Relaxed crystal structures

FeCl3·2H2O (C2/m), relaxed in r2SCAN+rVV10:
{"group": "I2/m", "cell": {"a": 8.175, "b": 4.805, "c": 6.793, "beta": 98.9}, "sites": [["Fe", "2a", 0, 0, 0], ["Cl", "2b", 0, 0.5, 0], ["Cl", "4i", 0.2809, 0, 0.9637], ["O", "4i", 0.0601, 0, 0.2996], ["H", "8j", 0.1123, 0.1649, 0.3694]]}

Fe(OH)2Cl·H2O (P1), relaxed in r2SCAN+rVV10:
{"group": "P1", "cell": {"a": 5.936, "b": 3.126, "c": 4.931, "alpha": 91.49, "beta": 80.96, "gamma": 75.38}, "sites": [["Fe", "1a", 0, 0, 0], ["O", "1a", -0.0912, 0.5411, 0.7661], ["Cl", "1a", 0.3747, 0.8222, 0.7287], ["O", "1a", 1.0624, 0.474, 0.2232], ["H", "1a", 0.7405, 0.6165, 0.7578], ["H", "1a", 1.0269, 0.495, 0.4275], ["O", "1a", 0.6356, 0.1693, 0.1874], ["H", "1a", 0.5672, 0.4108, 0.3288], ["H", "1a", 0.513, 0.1687, 0.0769]]}

Fe2OCl4 (C2/m), relaxed in r2SCAN+rVV10:
{"group": "I2/m", "cell": {"a": 8.655, "b": 3.372, "c": 10.028, "beta": 101.23}, "sites": [["O", "2a", 0, 0, 0], ["Fe", "4i", 0.9242, 0, 0.1496], ["Cl", "4i", 0.0754, 0.5, 0.2798], ["Cl", "4i", 0.7239, 0.5, 0.0957]]}

FeOHCl2 (P1), relaxed in r2SCAN+rVV10:
{"group": "P1", "cell": {"a": 3.394, "b": 6.157, "c": 8.768, "alpha": 104.4, "beta": 99.43, "gamma": 105.75}, "sites": [["Fe", "1a", 0, 0, 0], ["Fe", "1a", 0.3682, 0.3974, 0.3905], ["O", "1a", 0.1682, 0.1634, 0.2051], ["O", "1a", 0.6061, 0.6988, 0.6234], ["H", "1a", 0.3909, 0.6761, 0.6842], ["H", "1a", 0.618, 0.8447, 0.5975], ["Cl", "1a", 0.344, 0.708, 0.9733], ["Cl", "1a", 0.5354, 0.1796, 0.8824], ["Cl", "1a", 0.8464, 0.2368, 0.5262], ["Cl", "1a", 0.9454, 0.6316, 0.319]]}

Fe2O(OH)2Cl2 (C2/m), relaxed in r2SCAN+rVV10:
{"group": "I2/m", "cell": {"a": 7.921, "b": 3.255, "c": 9.332, "beta": 102.42}, "sites": [["O", "2a", 0, 0, 0], ["Fe", "4i", 0.9498, 0, 0.175], ["O", "4i", 0.0695, 0.5, 0.263], ["H", "4i", 0.1143, 0.5, 0.3682], ["Cl", "4i", 0.7046, 0.5, 0.092]]}

Fe2OCl4 (C2/m), relaxed in r2SCAN+rVV10:
{"group": "C2/m", "cell": {"a": 9.858, "b": 6.666, "c": 5.762, "beta": 108.99}, "sites": [["Fe", "4i", 0.0882, 0, 0.2827], ["O", "2c", 0, 0, 0.5], ["Cl", "4i", 0.3193, 0, 0.4166], ["Cl", "4g", 0, 0.2513, 0]]}
